Relaxed surfaces of Ca5Fe6O14 (Cm)

Miller indices refer to the conventional cell with roughly a = 11.3 Å, b = 11.7 Å, c = 6.2 Å, beta = 122.3°. A slab's termination, or an adsorbate's site, needn't be the most stable one. Unless it was free, the lattice is the bulk crystal's, which may come from another functional.

A (100) slab (30 Ca, 36 Fe and 84 O atoms), relaxed in r2SCAN with the first 50 atoms held:
150
Lattice="11.8112 0 0 0.0016 12.3977 0 0 0 27.636" pbc="T T F"
Fe 5.907 0.58 12.208
O 7.515 1.533 12.247
Fe 5.907 6.779 12.208
O 7.516 7.732 12.247
O 4.306 1.537 12.253
Ca 4.211 3.844 12.26
Ca 7.585 3.844 12.269
O 4.307 7.736 12.253
Ca 4.212 10.043 12.26
Ca 7.586 10.043 12.269
O 2.381 5.322 12.48
O 9.415 5.273 12.505
O 2.382 11.521 12.48
O 9.416 11.472 12.505
O 10.46 1.99 12.745
O 10.461 8.189 12.745
O 1.387 2.018 12.77
O 1.388 8.217 12.77
Fe 9.062 0.865 13.024
O 5.895 5.157 13.028
Fe 9.063 7.064 13.024
O 5.896 11.356 13.028
Fe 2.767 0.862 13.061
Fe 2.768 7.061 13.061
Fe 0.01 1.672 13.979
Fe 0.01 7.871 13.979
O 3.956 3.577 14.625
O 7.834 3.565 14.607
Ca 1.838 4.592 14.585
Ca 9.946 4.591 14.601
O 3.956 9.776 14.625
O 7.834 9.763 14.607
Ca 1.838 10.79 14.585
Ca 9.947 10.79 14.601
O 3.001 0.567 14.891
O 8.834 0.554 14.895
O 3.001 6.766 14.891
O 8.835 6.753 14.895
O 0.017 0.155 15.066
O 11.806 3.216 15.055
O 0.018 6.354 15.066
O 11.806 9.415 15.055
O 5.901 1.213 15.348
O 5.902 7.412 15.348
Fe 4.2 1.928 15.419
Fe 7.596 1.93 15.428
Ca 5.909 5.029 15.351
Fe 4.201 8.127 15.419
Fe 7.597 8.129 15.428
Ca 5.91 11.228 15.351
O 1.532 4.73 7.663
O 10.297 4.75 7.654
O 1.531 10.929 7.663
O 10.297 10.948 7.654
Ca 1.845 0.797 7.778
Ca 9.916 0.809 7.767
O 3.401 2.35 7.836
O 8.348 2.323 7.819
Ca 1.848 6.997 7.778
Ca 9.918 7.008 7.767
O 3.404 8.548 7.836
O 8.349 8.522 7.819
O 11.795 2.055 8.184
Fe 11.803 3.907 8.246
O 11.796 8.254 8.184
Fe 11.803 10.105 8.246
Fe 3.14 4.043 8.316
Fe 8.676 4.025 8.309
O 7.446 5.372 8.336
Fe 3.14 10.242 8.315
Fe 8.675 10.224 8.309
O 7.446 11.571 8.335
O 4.292 5.43 8.362
O 4.292 11.631 8.363
Fe 5.89 4.928 9.239
Fe 5.89 11.127 9.239
Ca 4.109 1.586 9.847
Ca 7.666 1.604 9.826
Ca 4.111 7.787 9.847
Ca 7.667 7.803 9.826
O 1.861 0.573 10.031
O 9.897 0.586 10.036
O 1.863 6.771 10.03
O 9.898 6.785 10.037
O 2.894 3.71 10.226
O 8.924 3.729 10.207
O 2.894 9.909 10.227
O 8.924 9.928 10.207
O 5.893 3.376 10.336
O 0.009 4.302 10.287
O 5.893 9.574 10.336
O 0.009 10.501 10.287
O 5.896 0.219 10.397
O 5.897 6.418 10.397
Ca 11.796 1.906 10.678
Fe 1.714 5.078 10.723
Fe 10.072 5.078 10.699
Ca 11.797 8.105 10.678
Fe 1.714 11.276 10.723
Fe 10.073 11.277 10.699
Ca 10.078 0.675 16.876
Fe 0.056 3.576 16.889
Ca 10.079 6.873 16.876
Fe 0.057 9.775 16.889
Ca 1.755 0.652 16.96
O 1.664 4.549 16.968
Ca 1.756 6.85 16.96
O 1.665 10.748 16.968
O 3.562 2.048 17.242
O 8.245 2.075 17.196
O 10.383 4.64 17.221
O 3.563 8.247 17.243
O 8.246 8.274 17.196
O 10.385 10.839 17.221
O 4.601 5.067 17.303
O 4.602 11.266 17.303
O 0.018 1.904 17.628
Fe 3.278 3.874 17.605
O 0.019 8.103 17.628
Fe 3.278 10.073 17.605
O 7.397 5.29 17.782
O 7.398 11.489 17.782
Fe 7.954 3.577 18.252
Fe 7.955 9.776 18.252
Fe 5.762 4.865 18.751
Fe 5.763 11.063 18.751
O 6.281 3.039 19.082
O 6.283 9.238 19.082
Fe 10.334 4.722 19.222
Fe 10.336 10.921 19.223
Ca 7.693 0.956 19.258
Ca 7.693 7.155 19.257
O 9.94 0.313 19.395
Ca 4.179 1.628 19.429
O 9.94 6.512 19.394
Ca 4.179 7.827 19.429
O 1.907 0.551 19.492
O 3.167 3.751 19.524
O 1.908 6.75 19.492
O 3.168 9.95 19.524
O 9.201 3.332 19.598
O 9.202 9.531 19.598
Ca 11.651 1.778 19.784
Fe 1.789 4.961 19.799
Ca 11.652 7.977 19.784
Fe 1.79 11.16 19.799
O 5.711 0.083 19.881
O 0.155 4.12 19.908
O 5.711 6.282 19.881
O 0.156 10.318 19.909

A (110) slab (20 Ca, 24 Fe and 56 O atoms, net moment 0.1 μB), relaxed in r2SCAN with the first 40 atoms held:
100
Lattice="8.1857 0 0 3.3804 11.4286 0 0 0 29.7268" pbc="T T F"
Fe 6.256 1.282 11.938
Fe 3.853 6.996 11.938
O 5.265 0.087 12.93
O 7.673 2.114 12.877
Ca 3.793 3.608 12.928
O 2.862 5.801 12.93
O 5.27 7.829 12.877
Ca 9.576 9.322 12.928
Fe 7.611 3.975 13.091
Fe 5.208 9.69 13.091
O 2.53 1.501 13.576
O 8.313 7.216 13.576
O 6.001 4.552 13.723
O 3.598 10.266 13.723
Fe 3.802 0.247 14.044
Fe 9.585 5.961 14.044
O 8.944 4.215 14.378
O 6.541 9.93 14.378
Ca 0.587 1.784 14.863
Ca 6.37 7.499 14.863
O 4.022 3.689 15.408
O 9.805 9.403 15.408
Fe 5.835 4.106 15.527
Fe 3.432 9.82 15.527
O 4.26 0.625 15.871
O 10.043 6.34 15.871
O 0.06 0.07 16.379
O 7.052 2.973 16.373
O 5.843 5.785 16.379
O 4.649 8.687 16.373
Fe 3.61 2.295 16.497
Fe 9.393 8.009 16.497
Ca 9.142 4.41 16.826
Ca 6.739 10.125 16.826
O 1.789 2.253 16.852
O 7.572 7.968 16.852
Ca 6.111 0.664 17.181
Ca 3.708 6.378 17.181
Fe 0.976 0.878 17.823
Fe 6.759 6.592 17.823
Ca 8.56 5.205 7.671
O 4.391 6.859 7.738
O 6.85 1.251 7.788
O 4.459 3.952 8.61
O 10.298 9.722 8.594
Fe 5.756 7.316 8.824
Fe 9.567 11.349 8.846
Fe 8.189 1.655 8.915
Fe 3.786 5.592 8.884
O 7.429 6.522 8.855
O 8.27 3.547 9.053
O 1.935 5.7 9.189
O 5.921 9.064 9.209
O 1.602 0.912 9.276
O 4.496 0.025 9.505
Ca 3.612 2.095 9.528
Ca 9.497 7.968 9.584
Ca 3.97 10.065 9.803
Ca 6.203 4.192 10.006
Fe 9.381 4.41 10.413
Fe 6.989 10.086 10.35
O 7.351 0.615 10.48
O 4.97 6.243 10.458
O 2.327 3.199 11.112
O 8.141 8.86 11.116
O 2.881 8.376 11.205
O 5.197 2.655 11.277
O 7.934 4.898 11.479
O 5.58 10.574 11.499
Ca 1.306 1.239 11.691
Ca 7.066 7.011 11.703
O 4.663 2.355 18.065
O 10.458 8.101 18.063
O 2.66 4.681 18.379
O 7.877 5.282 18.355
O 8.398 10.484 18.393
O 5.404 10.976 18.425
Ca 6.639 3.463 18.786
O 7.766 1.378 19.047
O 5.384 6.996 19.043
Fe 3.548 3.35 19.312
Ca 4.271 9.103 19.281
Fe 9.323 9.111 19.266
Ca 9.349 5.721 20.096
O 8.331 7.791 20.082
Ca 6.973 11.419 20.082
O 2.475 2.095 20.151
O 10.598 10.024 20.246
O 4.963 4.081 20.322
Fe 0.731 2.22 20.633
Fe 6.98 0.345 20.676
O 8.017 3.798 20.714
Fe 4.742 5.949 20.66
Fe 6.658 7.834 20.818
O 5.972 9.484 20.75
O 3.084 6.467 20.867
O 5.395 1.164 20.971
O 6.147 6.367 21.754
O 7.991 1.296 21.903
Ca 6.252 3.028 21.919

A (11-1) slab (20 Ca, 24 Fe and 56 O atoms), relaxed in r2SCAN with the first 34 atoms held:
100
Lattice="8.1857 0 0 2.7122 15.3115 0 0 0 25.5517" pbc="T T F"
O 3.996 0.706 10.804
O 9.445 8.362 10.804
O 1.884 2.752 11.578
O 7.333 10.408 11.578
Fe 8.607 3.867 11.734
Fe 5.87 11.523 11.734
O 9.065 5.728 11.879
O 6.329 13.383 11.879
O 7.018 1.121 12.075
O 4.282 8.777 12.075
Fe 0.332 0.016 12.18
Ca 2.73 6.996 12.207
Fe 5.781 7.672 12.18
Ca 8.179 14.652 12.207
O 4.865 6.06 12.553
O 10.314 13.716 12.553
O 5.023 3.166 12.999
O 2.286 10.822 12.999
Fe 6.633 2.399 13.376
Fe 3.896 10.055 13.376
O 7.966 3.702 13.504
O 5.23 11.358 13.504
O 1.423 0.278 13.61
O 6.872 7.934 13.61
Ca 2.815 2.14 13.684
Ca 8.264 9.796 13.684
Fe 4.857 4.775 13.928
Fe 10.306 12.431 13.928
Ca 8.164 6.107 13.998
Ca 5.428 13.763 13.998
O 4.345 0.167 14.097
O 1.608 7.823 14.097
O 3.044 4.545 14.297
O 8.493 12.201 14.297
O 3.568 4.879 7.219
O 9.017 12.534 7.219
O 6.177 2.493 7.917
Fe 5.014 3.918 7.855
O 3.441 10.149 7.917
Fe 2.277 11.574 7.855
Ca 8.048 3.751 8.419
O 6.207 5.266 8.383
Ca 5.312 11.406 8.419
O 3.471 12.922 8.383
Ca 5.797 7.465 8.549
Ca 3.06 15.121 8.549
O 1.373 1.866 8.83
Fe 2.945 5.46 8.802
O 6.822 9.522 8.83
Fe 8.394 13.116 8.802
O 1.113 5.668 9.036
O 6.562 13.324 9.036
O 3.956 3.604 9.587
O 9.405 11.259 9.587
O 3.847 6.853 9.698
O 9.296 14.509 9.698
Ca 5.947 1.621 9.965
Ca 3.21 9.277 9.965
Fe 2.708 2.174 10.05
Fe 8.157 9.83 10.05
Fe 8.547 6.739 10.36
Fe 5.811 14.395 10.36
O 7.247 3.552 10.545
O 4.51 11.208 10.545
Ca 5.508 4.984 10.633
O 6.722 7.068 10.642
Ca 2.771 12.64 10.633
O 3.985 14.724 10.642
O 6.596 1.701 15.193
O 3.86 9.356 15.193
O 6.086 5.274 15.274
O 3.349 12.929 15.274
Ca 0.225 0.269 15.526
Ca 5.674 7.925 15.527
Fe 5.258 0.377 15.676
O 1.487 2.334 15.697
Fe 2.522 8.032 15.676
O 6.937 9.99 15.697
Ca 7.767 3.652 15.997
Fe 2.624 4.944 16.022
O 9.071 5.584 16.039
Ca 5.03 11.307 15.997
Fe 8.073 12.6 16.022
O 6.335 13.239 16.039
O 3.67 6.603 16.313
O 9.119 14.259 16.313
O 3.989 0.634 17.017
O 9.439 8.29 17.017
Fe 2.611 1.896 17.074
Fe 8.061 9.552 17.074
O 3.373 3.713 17.289
O 8.822 11.37 17.289
Ca 5.172 5.252 17.442
Fe 8.17 6.524 17.434
Ca 2.435 12.909 17.442
Fe 5.433 14.18 17.434
O 1.437 0.217 17.457
O 6.886 7.874 17.457
O 7.305 5.007 17.952
O 4.568 12.662 17.952

A (22-1) slab (30 Ca, 36 Fe and 84 O atoms), relaxed in r2SCAN with the first 50 atoms held:
150
Lattice="11.3387 0 0 4.3967 15.6543 0 0 0 26.1889" pbc="T T F"
O 2.979 5.631 11.386
O 5.177 13.458 11.386
Ca 5.097 6.431 11.496
Ca 7.296 14.258 11.496
O 2.297 1.154 11.559
Ca 3.584 3.387 11.593
O 4.495 8.981 11.559
Ca 5.782 11.214 11.593
Fe 7.272 3.515 11.724
Fe 9.471 11.343 11.724
Fe 0.547 1.574 12.053
O 8.6 4.797 12.146
Fe 2.745 9.401 12.053
O 10.798 12.624 12.146
O 5.677 4.281 12.243
O 7.876 12.109 12.243
O 7.061 7.48 12.296
O 9.259 15.307 12.296
O 7.608 1.816 12.353
O 9.806 9.643 12.353
O 10.686 0.267 12.624
O 12.884 8.094 12.624
Ca 10.754 4.764 12.935
Ca 12.952 12.591 12.935
Fe 2.407 6.53 12.956
Fe 4.605 14.357 12.956
Fe 8.107 6.248 13.225
Fe 10.306 14.075 13.225
O 11.913 2.798 13.483
O 14.112 10.625 13.483
O 4.131 6.876 13.701
O 9.789 6.936 13.66
O 6.329 14.704 13.701
O 11.988 14.763 13.66
Ca 3.577 0.838 13.804
O 3.478 3.104 13.844
Ca 5.775 8.665 13.804
O 5.676 10.932 13.844
Fe 7.267 0.948 13.946
Fe 9.465 8.775 13.946
O 12.728 5.44 14.061
O 14.926 13.267 14.061
Fe 1.89 3.694 14.504
Fe 4.088 11.521 14.504
Ca 5.474 3.899 14.736
O 7.22 5.729 14.73
Ca 7.672 11.726 14.736
O 9.418 13.556 14.73
O 5.686 1.369 14.803
O 7.884 9.196 14.803
O 9.095 1 7.393
O 11.293 8.827 7.393
O 6.46 2.155 7.539
Ca 8.502 3.249 7.497
O 8.658 9.982 7.539
Ca 10.7 11.076 7.497
Ca 7.064 0.031 7.663
O 8.124 5.746 7.695
Ca 9.262 7.858 7.663
O 10.322 13.573 7.695
Fe 10.685 0.351 7.901
Fe 12.883 8.178 7.9
O 0.808 1.4 8.155
O 3.006 9.227 8.155
O 10.365 3.975 8.404
O 12.564 11.803 8.404
O 5.039 4.715 8.505
O 7.237 12.543 8.505
Fe 6.602 5.602 8.665
Fe 8.8 13.429 8.665
O 12.916 6.672 8.819
O 15.115 14.499 8.819
Fe 5.76 3.088 8.913
Fe 7.958 10.915 8.913
Fe 11.543 2.871 9.183
Fe 13.741 10.698 9.183
Ca 2.725 1.305 9.327
Ca 4.924 9.132 9.327
O 6.261 7.19 9.608
O 8.459 15.017 9.608
O 1.876 3.544 9.779
O 7.381 3.928 9.763
O 4.075 11.371 9.779
O 9.58 11.755 9.763
Ca 9.41 5.296 9.914
O 9.236 7.629 9.925
Ca 11.609 13.123 9.914
O 11.434 15.456 9.925
O 4.804 2.035 10.132
Fe 1.575 5.382 10.084
O 7.002 9.863 10.132
Fe 3.774 13.209 10.084
Fe 5.406 0.312 10.616
Fe 7.604 8.139 10.616
O 10.724 2.132 10.694
O 12.922 9.959 10.694
O 11.362 5.771 11.04
O 13.561 13.598 11.04
Ca 8.977 0.348 11.134
Ca 11.175 8.175 11.134
O 8.595 1.12 15.314
O 10.793 8.947 15.314
Ca 10.718 1.968 15.416
Ca 12.916 9.795 15.416
O 10.129 4.615 15.538
Ca 11.363 6.689 15.503
O 12.327 12.442 15.538
Ca 13.561 14.516 15.503
Fe 3.815 6.874 15.594
Fe 6.013 14.701 15.594
Fe 8.339 5.004 16.03
O 2.147 7.6 15.993
Fe 10.538 12.831 16.03
O 4.345 15.427 15.993
O 2.919 0.321 16.05
O 4.067 5.12 16.108
O 5.118 8.148 16.05
O 6.265 12.947 16.108
O 1.492 3.12 16.266
O 3.691 10.948 16.266
O 7.273 3.552 16.367
O 9.471 11.379 16.367
Ca 5.101 0.669 16.838
Ca 7.3 8.496 16.838
Fe 8.176 2.093 16.991
Fe 10.374 9.92 16.991
Fe 2.265 1.602 17.298
Fe 4.463 9.429 17.298
Fe 3.197 4.135 17.387
O 8.224 6.342 17.359
Fe 5.396 11.962 17.387
O 10.422 14.169 17.358
O 9.901 2.343 17.534
O 12.099 10.17 17.534
O 3.899 2.453 17.64
O 6.098 10.28 17.64
Ca 11.354 4.105 17.795
O 11.134 6.451 17.849
Ca 13.553 11.932 17.796
O 13.333 14.278 17.849
O 7.06 1.045 18.058
O 9.258 8.872 18.058
Fe 9.543 7.124 18.285
Ca 13.217 7.4 18.272
Fe 11.742 14.951 18.285
Ca 15.416 15.227 18.272
O 2.088 5.089 18.402
O 4.287 12.916 18.402
O 1.211 1.102 18.6
O 3.409 8.93 18.6
